Relaxed point defects in Sr7SnN6 (Pbcn)

Each is one defect in a periodic cell, named by the atoms that it adds and removes. Nearby atoms may have rearranged, and its site needn't be the most stable one. Unless it was free, the lattice is the bulk crystal's, which may come from another functional.

N in place of one Sn atom (N49Sn7Sr56, charge -3), loosely relaxed in r2SCAN:
112
Lattice="0 -13.2858 0 11.7575 -6.6429 0 0 0 14.0957" pbc="T T T"
N 7.834 -10.525 0.033
N 9.733 -7.225 0.075
Sr 5.425 -4.766 0.187
Sr 0.317 -8.159 0.317
Sr 5.372 -11.366 0.429
Sr 0.327 -1.6 0.363
Sr 3.635 -7.382 1.482
Sr 8.772 -15.363 1.559
Sr 3.284 -13.795 1.604
Sr 2.461 -4.084 1.617
Sr 8.607 -5.481 1.747
N 6.45 -13.931 1.837
Sr 8.65 -12.156 1.775
N 11.02 -10.807 1.905
Sr 8.966 -8.871 1.88
N 10.694 -16.882 2.065
N 6.588 -7.533 2.092
Sr 1.551 -10.247 2.744
N 10.966 -15.644 2.759
N 4.427 -4.944 2.815
N 1.602 -1.831 2.874
N 4.182 -11.572 2.969
N 2.237 -7.882 3.33
Sr 5.922 -16.168 3.375
Sr 0.111 -6.661 3.443
Sn 5.847 -12.79 3.481
Sn 5.996 -6.147 3.538
Sn 0.017 -3.118 3.516
Sr 5.722 -9.485 3.712
N 10.01 -15.093 3.759
Sr 0.186 -13.268 3.862
N 7.403 -11.529 4.102
N 7.569 -4.853 4.056
N 10.257 -8.497 4.267
Sr 9.993 -17.376 4.644
N 5.399 -14.117 5.046
N 0.907 -11.056 5.026
Sr 3.15 -5.956 5.013
N 0.786 -4.357 4.993
Sr 2.766 -2.548 5.227
Sr 3.228 -12.367 5.317
N 5.512 -7.206 5.288
Sr 8.286 -14.247 5.369
Sr 9.302 -10.765 5.402
Sr 8.395 -7.313 5.429
Sr 2.62 -9.116 5.467
Sr 6.378 -4.836 6.608
Sr 6.371 -11.549 6.826
Sr 11.315 -8.309 6.823
Sr 11.259 -14.912 6.884
N 1.967 -14.064 6.92
N 3.972 -3.963 7.009
N 9.798 -12.747 7.109
N 4.041 -10.658 7.053
N 7.92 -9.383 7.136
N 1.865 -7.387 7.114
N 9.96 -6.126 7.067
N 7.717 -15.893 7.303
Sr 5.377 -15.092 7.323
Sr 0.514 -11.894 7.337
Sr 0.466 -5.248 7.29
Sr 5.587 -8.437 7.415
Sr 9.053 -17.638 8.634
Sr 3.454 -5.955 8.592
Sr 3.461 -12.586 8.739
Sr 2.435 -2.648 8.666
Sr 2.509 -9.316 8.764
Sr 8.581 -14.278 8.928
Sr 8.995 -11.008 8.878
Sr 8.703 -7.67 8.858
N 6.672 -5.878 8.926
N 10.973 -15.747 9.173
N 6.575 -12.306 9.247
N 11.01 -9.071 9.155
N 4.257 -14.878 9.901
N 4.366 -8.265 9.877
N 1.561 -4.969 9.873
N 1.583 -11.624 9.96
Sr 5.897 -3.671 10.357
Sn 5.918 -7.009 10.512
Sn 11.753 -17.039 10.615
Sn 5.816 -13.665 10.637
Sr 11.749 -13.68 10.644
Sn 11.746 -10.398 10.565
Sr 11.755 -7.011 10.724
Sr 5.79 -10.274 10.883
N 10.197 -18.285 11.243
N 7.366 -14.942 11.214
N 10.176 -11.642 11.184
N 7.472 -8.239 11.235
N 5.164 -5.689 11.947
N 0.671 -9.2 12.19
Sr 3.164 -7.642 12.207
Sr 2.749 -4.359 12.247
N 0.614 -2.606 12.191
Sr 3.013 -14.339 12.31
N 5.124 -12.618 12.316
Sr 9.252 -15.898 12.38
Sr 8.271 -12.541 12.443
Sr 8.298 -5.896 12.409
Sr 2.664 -10.985 12.525
Sr 9.347 -9.24 12.459
Sr 6.117 -14.932 13.682
Sr 11.345 -11.72 13.722
N 4.224 -9.268 13.655
Sr 6.481 -8.349 13.798
N 1.919 -6.059 13.929
Sr 11.25 -18.332 13.952
N 9.8 -13.83 13.981
N 1.694 -12.798 13.954
N 3.862 -2.703 13.992
N 7.727 -17.184 14.073

N in place of one Sn atom (N49Sn7Sr56, charge -5), loosely relaxed in r2SCAN:
112
Lattice="0 -13.2858 0 11.7575 -6.6429 0 0 0 14.0957" pbc="T T T"
N 7.846 -17.268 0.044
N 7.872 -10.656 0.045
N 9.908 -13.974 0.083
Sr 0.545 -8.105 0.094
Sr 5.489 -4.813 0.179
Sr 5.418 -11.408 0.409
Sr 0.316 -1.68 0.355
Sr 3.656 -7.389 1.479
Sr 3.226 -13.647 1.593
Sr 2.512 -4.034 1.586
Sr 9.312 -15.785 1.84
N 6.318 -13.816 1.803
N 11.204 -10.667 1.827
Sr 9.013 -9.111 1.814
Sr 8.572 -5.768 1.756
Sr 8.568 -12.511 1.901
N 6.476 -7.592 2.069
N 10.757 -18.007 2.236
N 4.475 -4.897 2.772
N 1.604 -1.677 2.884
N 4.18 -11.492 2.997
Sr 0.974 -9.942 2.99
Sr 6.002 -16.111 3.296
N 2.197 -7.632 3.299
Sr 0.089 -6.356 3.359
Sn 5.762 -12.772 3.528
Sn 5.954 -6.165 3.533
Sn 0.043 -2.963 3.511
N 10.922 -15.218 3.687
Sr 5.755 -9.511 3.728
Sr 0.008 -13.039 3.753
N 9.743 -14.632 4.146
N 7.549 -4.919 4.072
N 7.353 -11.56 4.203
N 10.184 -8.468 4.21
Sr 9.794 -17.26 4.752
N 5.274 -14.175 5.006
Sr 3.121 -5.825 4.978
N 0.719 -4.186 5.045
N 0.893 -10.928 5.219
Sr 2.82 -2.388 5.209
Sr 3.106 -12.242 5.323
N 5.431 -7.214 5.274
Sr 9.341 -10.774 5.416
Sr 2.726 -8.975 5.396
Sr 8.371 -7.318 5.416
Sr 8.053 -14.024 5.591
Sr 11.292 -14.881 6.481
Sr 6.352 -4.806 6.589
Sr 11.381 -8.265 6.792
Sr 6.33 -11.456 6.859
N 2.029 -14.021 6.995
N 9.919 -6.136 7.034
N 3.948 -3.929 6.995
N 4.037 -10.583 7.05
N 7.91 -9.379 7.131
N 1.891 -7.299 7.061
Sr 5.296 -15.063 7.346
N 9.846 -12.688 7.281
Sr 0.477 -5.189 7.292
N 7.6 -15.924 7.437
Sr 0.426 -11.799 7.42
Sr 5.59 -8.379 7.427
Sr 3.483 -5.936 8.536
Sr 9.057 -17.655 8.619
Sr 3.458 -12.594 8.732
Sr 2.458 -9.285 8.671
Sr 2.431 -2.635 8.689
N 11.141 -15.955 8.841
Sr 8.735 -7.689 8.829
Sr 8.639 -14.313 8.938
Sr 8.97 -11.01 8.918
N 6.665 -5.932 8.855
N 6.57 -12.342 9.226
N 11.052 -9.065 9.177
N 4.357 -8.251 9.821
N 1.597 -4.977 9.833
N 4.318 -14.921 9.908
N 1.606 -11.679 10.006
Sr 0.044 -7.062 10.282
Sr 5.99 -3.662 10.299
Sn 0.004 -10.399 10.517
Sn 5.937 -7.033 10.465
Sn 0.017 -3.803 10.565
Sn 5.869 -13.691 10.652
Sr 0.055 -0.381 10.847
Sr 5.74 -10.281 10.915
N 10.192 -18.243 11.216
N 10.225 -11.742 11.174
N 7.47 -8.289 11.185
N 7.454 -14.939 11.259
N 0.752 -9.039 11.921
N 5.256 -5.686 11.908
Sr 3.21 -7.649 12.096
Sr 2.804 -4.391 12.22
N 0.649 -2.72 12.219
Sr 3.111 -14.411 12.312
N 5.162 -12.658 12.318
Sr 2.652 -11.048 12.437
Sr 9.334 -9.331 12.391
Sr 8.298 -5.926 12.369
Sr 9.297 -15.946 12.49
Sr 8.361 -12.635 12.522
N 4.302 -9.33 13.443
Sr 11.371 -11.749 13.723
Sr 6.233 -14.992 13.774
N 1.692 -12.916 13.765
Sr 6.531 -8.4 13.781
N 1.99 -6.059 13.897
Sr 11.216 -18.532 13.986
N 9.671 -7.421 14.016
N 3.957 -2.775 13.972

N in place of one Sn atom (N49Sn7Sr56, charge -7), loosely relaxed in r2SCAN:
112
Lattice="0 -13.2858 0 11.7575 -6.6429 0 0 0 14.0957" pbc="T T T"
N 7.593 -17.294 0.002
N 1.901 -12.763 0.107
N 7.833 -10.562 0.146
N 9.789 -7.286 0.154
Sr 5.359 -4.943 0.171
Sr 0.368 -1.64 0.267
Sr 5.528 -11.567 0.483
Sr 0.263 -8.365 0.588
Sr 8.9 -15.457 1.423
Sr 3.453 -13.982 1.643
Sr 3.491 -7.355 1.628
Sr 2.416 -4.042 1.62
N 10.86 -17.364 1.689
N 6.509 -13.924 1.72
Sr 8.682 -5.445 1.792
N 11.147 -10.541 1.907
Sr 8.95 -8.862 1.885
Sr 8.785 -12.262 2.075
Sr 2.347 -10.637 2.079
N 6.501 -7.545 2.054
N 10.586 -14.02 2.328
N 4.424 -11.658 2.933
N 4.29 -4.998 2.904
N 1.675 -1.757 2.897
Sr 0.053 -12.895 3.088
N 1.867 -8.245 3.105
Sr 5.984 -16.263 3.283
N 9.842 -14.023 3.537
Sn 5.99 -12.925 3.499
Sn 5.937 -6.203 3.544
Sn 11.749 -9.455 3.552
Sr 5.858 -9.561 3.747
Sr 0.31 -6.205 3.699
Sr 11.312 -16.158 3.769
N 7.447 -4.889 4.127
N 10.198 -8.177 4.17
N 7.435 -11.643 4.302
N 1.206 -11.34 4.516
N 5.373 -14.347 4.92
Sr 3.276 -12.475 5.179
N 5.354 -7.335 5.201
N 0.536 -3.954 5.228
Sr 2.768 -2.518 5.222
Sr 2.565 -9.168 5.303
Sr 3.257 -5.902 5.342
Sr 8.496 -14.123 5.434
Sr 9.31 -10.657 5.5
Sr 8.595 -6.916 5.481
Sr 11.481 -8.311 6.683
Sr 6.319 -4.793 6.72
Sr 0.456 -11.847 6.859
Sr 6.357 -11.538 6.859
N 2.128 -14.1 7.03
N 3.989 -10.699 6.954
N 1.993 -7.338 7.117
N 3.867 -4.071 7.082
N 9.742 -12.689 7.227
N 7.805 -9.464 7.196
Sr 5.188 -15.066 7.324
Sr 5.543 -8.394 7.383
Sr 11.359 -14.65 7.505
N 10.09 -6.364 7.472
Sr 0.382 -5.058 7.452
N 7.248 -16.126 7.997
Sr 9.192 -17.649 8.683
Sr 3.366 -12.603 8.672
Sr 2.584 -9.396 8.682
Sr 2.378 -2.71 8.748
N 11.187 -9.461 8.84
N 6.492 -6.191 8.804
Sr 3.384 -6.041 8.804
Sr 8.988 -11.052 8.931
Sr 8.605 -7.798 8.865
Sr 8.408 -14.302 9.087
N 6.529 -12.35 9.256
N 10.617 -15.526 9.694
N 1.451 -11.547 9.696
N 4.15 -14.862 9.93
N 4.335 -8.453 10.033
Sr 11.67 -6.965 10.092
N 1.491 -5.115 10.059
Sr 5.934 -3.642 10.12
Sn 11.756 -17.014 10.643
Sn 11.719 -10.428 10.608
Sn 5.868 -7.113 10.567
Sn 5.707 -13.671 10.657
Sr 5.864 -10.365 10.805
N 10.204 -18.398 11.156
N 7.203 -14.938 11.304
Sr 11.522 -13.731 11.269
N 10.08 -11.47 11.366
N 7.448 -8.274 11.353
N 5.036 -5.742 11.885
N 0.688 -2.342 11.931
Sr 9.133 -16.061 12.228
Sr 2.743 -4.422 12.247
Sr 2.954 -14.361 12.317
N 5.052 -12.525 12.266
N 0.824 -9.408 12.292
Sr 3.041 -7.79 12.326
Sr 8.219 -12.59 12.511
Sr 8.359 -6.018 12.482
Sr 2.802 -11.058 12.567
Sr 9.337 -9.279 12.564
N 9.883 -14.081 13.453
Sr 11.395 -18.431 13.675
Sr 6.125 -15.132 13.661
Sr 6.331 -8.507 13.885
Sr 11.241 -11.963 14.031
N 4.011 -9.369 14.015
N 1.898 -6.048 13.967
N 3.808 -2.757 14.027

N in place of one Sn atom (N49Sn7Sr56, charge +2, atomic moments summing to 0.7 μB), loosely relaxed in r2SCAN:
112
Lattice="0 -13.2858 0 11.7575 -6.6429 0 0 0 14.0957" pbc="T T T"
N 1.814 -12.567 0.027
N 7.833 -10.55 0.014
N 7.958 -17.213 0.106
N 9.842 -13.896 0.069
N 9.835 -7.189 0.164
Sr 5.438 -11.418 0.314
Sr 0.465 -8.097 0.344
Sr 5.526 -4.73 0.289
Sr 0.404 -1.492 0.286
Sr 3.597 -7.259 1.499
Sr 3.393 -13.932 1.591
Sr 2.444 -4.006 1.592
Sr 8.658 -12.181 1.73
Sr 2.378 -10.55 1.749
Sr 8.991 -15.543 1.778
Sr 8.98 -8.933 1.814
Sr 8.552 -5.648 1.849
N 11.045 -10.824 1.982
N 6.536 -7.432 1.995
N 6.681 -14.154 2.066
N 11.166 -17.145 2.592
N 4.28 -11.66 2.85
N 4.331 -4.932 2.838
N 1.866 -8.003 2.907
N 1.572 -1.694 2.859
Sn 5.944 -12.82 3.482
Sn 11.737 -9.583 3.493
Sr 0.021 -6.314 3.542
Sn 5.88 -6.168 3.531
Sr 5.869 -16.198 3.585
Sr 0.025 -12.994 3.551
Sr 5.82 -9.522 3.564
N 11.249 -16.529 3.809
N 10.517 -15.406 4.097
N 7.47 -11.515 4.054
N 7.45 -4.922 4.14
N 10.198 -8.295 4.153
N 0.211 -10.46 4.822
N 0.672 -4.177 5.031
N 5.419 -13.928 5.19
Sr 3.301 -12.444 5.211
Sr 2.537 -9.013 5.192
N 5.338 -7.317 5.182
Sr 3.136 -5.735 5.174
Sr 2.658 -2.436 5.23
Sr 8.321 -14.116 5.348
Sr 9.308 -10.669 5.38
Sr 8.277 -7.384 5.423
Sr 9.3 -17.395 5.459
Sr 6.314 -11.555 6.726
Sr 11.286 -8.193 6.735
Sr 6.255 -4.93 6.731
Sr 11.277 -14.885 6.793
N 1.883 -13.886 6.853
N 3.823 -10.611 6.854
N 1.877 -7.331 6.918
N 3.922 -3.965 6.926
N 9.757 -12.735 6.978
N 7.866 -15.976 7.082
N 7.818 -9.364 7.111
N 9.872 -6.019 7.126
Sr 0.46 -11.735 7.278
Sr 5.416 -8.507 7.33
Sr 0.4 -5.172 7.304
Sr 5.477 -15.127 7.358
Sr 3.426 -12.59 8.633
Sr 3.421 -5.965 8.615
Sr 2.413 -2.64 8.634
Sr 2.427 -9.263 8.681
Sr 8.614 -14.318 8.84
Sr 9.003 -11.01 8.802
Sr 8.618 -7.688 8.841
Sr 8.999 -17.648 8.872
N 11.059 -9.174 9.005
N 11.031 -15.751 9.118
N 6.531 -12.426 9.071
N 6.591 -5.787 9.067
N 4.263 -14.927 9.893
N 1.551 -11.616 9.863
N 4.32 -8.299 9.895
N 1.574 -4.991 9.888
Sn 11.752 -10.396 10.541
Sr 11.735 -7.033 10.537
Sn 5.849 -13.712 10.573
Sn -0.001 -10.393 10.596
Sn 5.892 -7.057 10.567
Sr 5.844 -3.712 10.596
Sr 5.876 -10.354 10.651
Sr 0.004 -7.036 10.657
N 7.415 -14.975 11.19
N 10.178 -11.638 11.181
N 7.462 -8.306 11.206
N 10.217 -18.292 11.268
N 0.649 -2.528 12.113
N 5.219 -12.571 12.216
N 0.659 -9.223 12.208
N 5.245 -5.883 12.185
Sr 3.113 -14.297 12.269
Sr 3.152 -7.663 12.267
Sr 2.741 -4.333 12.27
Sr 9.325 -15.871 12.429
Sr 8.311 -12.575 12.429
Sr 2.688 -10.979 12.375
Sr 9.338 -9.251 12.447
Sr 8.329 -5.939 12.483
Sr 11.242 -18.287 13.842
Sr 6.296 -14.952 13.777
Sr 11.327 -11.706 13.752
Sr 6.328 -8.378 13.763
N 1.91 -6.01 13.943
N 3.953 -9.333 14.003
N 3.968 -2.656 13.965

N in place of one Sn atom (N49Sn7Sr56, charge -2, atomic moments summing to 0.6 μB), loosely relaxed in r2SCAN:
112
Lattice="0 -13.2858 0 11.7575 -6.6429 0 0 0 14.0957" pbc="T T T"
N 7.833 -10.53 0.019
N 9.757 -7.208 0.12
Sr 5.441 -4.736 0.208
Sr 0.345 -8.151 0.316
Sr 0.336 -1.602 0.341
Sr 5.366 -11.343 0.424
Sr 3.637 -7.361 1.473
Sr 8.734 -15.412 1.582
Sr 3.293 -13.797 1.606
Sr 2.463 -4.065 1.62
Sr 8.648 -12.157 1.759
Sr 8.571 -5.523 1.76
N 6.498 -13.998 1.907
N 11.028 -10.783 1.898
Sr 8.956 -8.897 1.872
N 6.584 -7.527 2.087
N 10.719 -16.941 2.194
Sr 1.642 -10.282 2.708
N 10.965 -15.704 2.811
N 4.425 -4.94 2.816
N 1.597 -1.79 2.88
N 4.186 -11.582 2.952
N 2.214 -7.901 3.298
Sr 0.125 -6.624 3.429
Sr 5.902 -16.176 3.466
Sn 5.85 -12.789 3.489
Sn 5.975 -6.161 3.543
Sn 0.013 -3.076 3.508
Sr 0.112 -13.176 3.662
Sr 5.718 -9.488 3.704
N 10.083 -15.167 3.777
N 7.414 -11.521 4.082
N 7.561 -4.89 4.074
N 10.251 -8.442 4.236
Sr 9.835 -17.435 4.874
N 0.895 -11.1 4.989
Sr 3.145 -5.939 5.027
N 0.77 -4.329 4.981
N 5.417 -14.067 5.096
Sr 2.743 -2.519 5.241
Sr 8.295 -14.194 5.335
Sr 3.207 -12.387 5.311
N 5.493 -7.219 5.29
Sr 9.304 -10.749 5.395
Sr 8.357 -7.358 5.433
Sr 2.595 -9.115 5.455
Sr 6.381 -4.872 6.628
Sr 6.349 -11.564 6.811
Sr 11.325 -8.263 6.779
Sr 11.253 -14.908 6.879
N 1.981 -14.059 6.964
N 4.019 -10.651 7.042
N 9.927 -6.078 7.045
N 3.989 -3.968 6.974
N 9.789 -12.748 7.081
N 7.905 -9.381 7.124
N 1.849 -7.376 7.097
N 7.817 -15.904 7.181
Sr 5.425 -15.118 7.325
Sr 0.527 -11.894 7.315
Sr 0.448 -5.224 7.283
Sr 5.561 -8.463 7.415
Sr 3.447 -5.956 8.581
Sr 9.051 -17.636 8.662
Sr 3.468 -12.594 8.735
Sr 2.45 -2.653 8.665
Sr 2.505 -9.314 8.763
Sr 8.692 -7.672 8.85
Sr 8.59 -14.287 8.896
Sr 8.988 -11.007 8.863
N 6.678 -5.841 8.965
N 11.011 -9.092 9.106
N 10.976 -15.741 9.173
N 6.572 -12.322 9.235
N 4.267 -14.892 9.91
N 4.366 -8.257 9.877
N 1.567 -4.971 9.873
N 1.596 -11.614 9.962
Sr 5.883 -3.683 10.428
Sn 11.745 -10.395 10.546
Sn 5.92 -7.008 10.521
Sn 5.824 -13.676 10.637
Sn 0.001 -10.397 10.609
Sr 0.006 -7.03 10.631
Sr 0.006 -0.377 10.657
Sr 5.794 -10.282 10.872
N 10.211 -18.297 11.241
N 7.38 -14.954 11.203
N 10.18 -11.642 11.183
N 7.478 -8.245 11.23
N 5.189 -5.717 12.001
N 0.65 -9.205 12.203
Sr 3.173 -7.626 12.208
N 0.617 -2.58 12.157
Sr 3.015 -14.313 12.304
N 5.151 -12.634 12.334
Sr 2.739 -4.348 12.253
Sr 9.272 -15.887 12.372
Sr 8.278 -12.547 12.441
Sr 8.304 -5.901 12.408
Sr 2.656 -10.97 12.534
Sr 9.351 -9.238 12.461
Sr 6.119 -14.903 13.694
Sr 11.336 -11.723 13.724
N 4.208 -9.264 13.667
Sr 6.464 -8.339 13.788
Sr 11.233 -18.324 13.886
N 1.906 -6.049 13.937
N 9.795 -13.856 14.037
N 1.684 -12.762 14.008
N 3.868 -2.685 13.979
N 7.787 -17.201 14.09

N in place of one Sn atom (N49Sn7Sr56, charge -4, atomic moments summing to 0.6 μB), loosely relaxed in r2SCAN:
112
Lattice="0 -13.2858 0 11.7575 -6.6429 0 0 0 14.0957" pbc="T T T"
N 7.859 -17.253 0.036
N 7.865 -10.651 0.037
N 9.896 -13.974 0.086
Sr 0.528 -8.107 0.098
Sr 5.492 -4.803 0.184
Sr 0.312 -1.675 0.346
Sr 5.401 -11.384 0.41
Sr 3.635 -7.385 1.505
Sr 3.224 -13.662 1.585
Sr 2.506 -4.022 1.58
Sr 9.196 -15.772 1.771
Sr 8.573 -12.434 1.849
N 11.189 -10.676 1.824
Sr 9.004 -9.085 1.814
Sr 8.562 -5.752 1.762
N 6.439 -13.917 1.876
N 6.486 -7.588 2.079
N 10.73 -17.937 2.244
N 4.44 -4.926 2.777
Sr 1.036 -9.989 2.948
N 1.599 -1.673 2.882
N 4.208 -11.528 2.963
Sr 5.939 -16.137 3.336
N 2.126 -7.666 3.308
Sr 0.069 -6.32 3.313
Sn 5.794 -12.796 3.523
Sn 5.945 -6.167 3.537
Sn 0.036 -2.96 3.5
N 10.908 -15.257 3.643
Sr 0.006 -13.037 3.732
Sr 5.771 -9.527 3.722
N 9.816 -14.682 4.141
N 7.529 -4.886 4.068
N 7.372 -11.563 4.189
N 10.187 -8.451 4.201
Sr 9.821 -17.3 4.774
N 5.298 -14.146 5.045
Sr 3.103 -5.816 4.99
N 0.718 -4.21 5.01
N 0.9 -10.908 5.199
Sr 2.799 -2.382 5.214
Sr 3.127 -12.248 5.313
N 5.421 -7.222 5.271
Sr 9.334 -10.758 5.406
Sr 2.74 -8.961 5.415
Sr 8.366 -7.317 5.413
Sr 8.074 -14.04 5.589
Sr 11.324 -14.902 6.59
Sr 6.352 -4.809 6.593
Sr 11.363 -8.252 6.785
Sr 6.333 -11.47 6.86
N 2.015 -14.017 6.984
N 4.045 -10.588 7.042
N 9.92 -6.111 7.011
N 3.935 -3.937 6.971
N 7.922 -9.371 7.121
N 1.88 -7.31 7.093
N 9.832 -12.712 7.23
Sr 0.467 -5.183 7.278
N 7.62 -15.91 7.408
Sr 5.3 -15.079 7.353
Sr 0.447 -11.812 7.409
Sr 5.599 -8.387 7.43
Sr 3.485 -5.937 8.542
Sr 9.055 -17.647 8.616
Sr 3.462 -12.6 8.724
Sr 2.484 -9.302 8.695
Sr 2.424 -2.634 8.687
Sr 8.735 -7.681 8.831
N 11.139 -15.943 8.871
Sr 8.629 -14.308 8.944
Sr 8.975 -11.009 8.901
N 6.666 -5.918 8.866
N 6.581 -12.336 9.242
N 11.056 -9.071 9.162
N 4.365 -8.254 9.834
N 1.602 -4.971 9.834
N 4.311 -14.918 9.911
N 1.613 -11.68 10
Sr 0.06 -7.064 10.308
Sr 5.985 -3.667 10.328
Sn 0.013 -10.406 10.526
Sn 5.941 -7.03 10.472
Sn 0.015 -3.803 10.558
Sn 5.864 -13.692 10.656
Sr 0.052 -0.382 10.842
Sr 5.755 -10.283 10.92
N 10.196 -18.247 11.214
N 10.222 -11.747 11.156
N 7.478 -8.285 11.185
N 7.448 -14.945 11.252
N 0.753 -9.052 11.94
N 5.262 -5.697 11.931
Sr 3.218 -7.645 12.115
Sr 2.8 -4.385 12.224
N 0.639 -2.722 12.218
Sr 3.106 -14.397 12.315
N 5.178 -12.676 12.345
Sr 2.642 -11.038 12.444
Sr 9.335 -9.325 12.398
Sr 8.301 -5.925 12.371
Sr 9.305 -15.941 12.454
Sr 8.351 -12.632 12.498
N 4.298 -9.329 13.468
Sr 11.37 -11.742 13.704
Sr 6.234 -14.975 13.775
N 1.684 -12.901 13.786
Sr 6.525 -8.383 13.785
N 1.98 -6.056 13.911
Sr 11.203 -18.516 13.981
N 9.672 -7.408 14.037
N 3.958 -2.759 13.982

N in place of one Sn atom (N49Sn7Sr56, charge -6, atomic moments summing to 0.3 μB), loosely relaxed in r2SCAN:
112
Lattice="0 -13.2858 0 11.7575 -6.6429 0 0 0 14.0957" pbc="T T T"
N 7.602 -17.291 0.011
N 1.902 -12.76 0.098
N 9.79 -7.284 0.147
N 7.83 -10.56 0.152
Sr 5.367 -4.947 0.182
Sr 0.371 -1.636 0.268
Sr 5.523 -11.566 0.475
Sr 0.258 -8.353 0.588
Sr 8.893 -15.463 1.445
Sr 3.45 -13.978 1.64
Sr 3.49 -7.349 1.624
Sr 2.418 -4.035 1.619
N 10.87 -17.366 1.706
N 6.499 -13.922 1.726
Sr 8.682 -5.452 1.799
N 11.155 -10.55 1.91
Sr 8.956 -8.859 1.874
N 6.505 -7.525 2.044
Sr 8.789 -12.261 2.069
Sr 2.349 -10.629 2.059
N 10.578 -14.032 2.355
N 4.417 -11.64 2.942
N 4.286 -4.991 2.917
N 1.673 -1.744 2.907
Sr 0.057 -12.888 3.121
N 1.864 -8.241 3.095
Sr 5.978 -16.259 3.297
Sn 5.979 -12.913 3.495
Sn 5.926 -6.206 3.55
N 9.837 -14.028 3.559
Sn 11.75 -9.454 3.552
Sr 5.884 -9.559 3.718
Sr 0.316 -6.194 3.683
Sr 11.334 -16.158 3.77
N 7.437 -4.898 4.143
N 10.193 -8.181 4.167
N 7.439 -11.644 4.297
N 1.188 -11.313 4.571
N 5.391 -14.324 4.938
Sr 3.268 -12.462 5.192
N 5.318 -7.362 5.185
N 0.535 -3.948 5.232
Sr 2.765 -2.51 5.229
Sr 2.623 -9.152 5.284
Sr 3.241 -5.889 5.332
Sr 8.435 -14.072 5.424
Sr 9.319 -10.653 5.499
Sr 8.592 -6.925 5.486
Sr 11.48 -8.305 6.683
Sr 6.317 -4.792 6.719
Sr 0.489 -11.845 6.92
Sr 6.347 -11.532 6.855
N 2.125 -14.087 7.039
N 3.983 -10.695 6.976
N 1.951 -7.362 7.088
N 3.864 -4.076 7.083
N 9.74 -12.7 7.227
N 7.81 -9.454 7.191
Sr 5.196 -15.058 7.334
Sr 11.313 -14.686 7.385
Sr 5.547 -8.391 7.386
N 10.092 -6.342 7.465
Sr 0.375 -5.063 7.455
N 7.265 -16.125 7.981
Sr 9.166 -17.68 8.724
Sr 3.384 -12.602 8.693
Sr 2.559 -9.386 8.693
Sr 2.377 -2.71 8.748
N 11.184 -9.46 8.841
N 6.509 -6.185 8.808
Sr 3.372 -6.051 8.789
Sr 8.983 -11.056 8.927
Sr 8.62 -7.804 8.867
Sr 8.425 -14.313 9.085
N 6.524 -12.367 9.239
N 10.68 -15.557 9.608
N 1.452 -11.556 9.702
N 4.161 -14.877 9.936
N 4.325 -8.442 10.022
Sr 11.678 -6.981 10.119
N 1.491 -5.125 10.056
Sr 5.935 -3.645 10.123
Sn 11.755 -17.029 10.646
Sn 11.72 -10.434 10.605
Sn 5.868 -7.115 10.562
Sn 5.718 -13.681 10.656
Sr 5.855 -10.37 10.787
N 10.194 -18.399 11.162
Sr 11.524 -13.742 11.234
N 7.22 -14.946 11.302
N 7.444 -8.285 11.34
N 10.081 -11.481 11.354
N 5.056 -5.75 11.898
N 0.689 -2.35 11.932
Sr 2.75 -4.424 12.247
Sr 9.137 -16.065 12.258
Sr 2.961 -14.365 12.319
N 5.056 -12.524 12.254
N 0.81 -9.406 12.285
Sr 3.038 -7.787 12.33
Sr 8.223 -12.591 12.514
Sr 8.347 -6.022 12.49
Sr 2.8 -11.058 12.56
Sr 9.331 -9.284 12.559
N 9.885 -14.076 13.468
Sr 11.389 -18.43 13.687
Sr 6.129 -15.133 13.665
Sr 6.324 -8.501 13.879
Sr 11.254 -11.948 14.007
N 4.003 -9.371 14.021
N 1.903 -6.044 13.967
N 3.813 -2.756 14.028
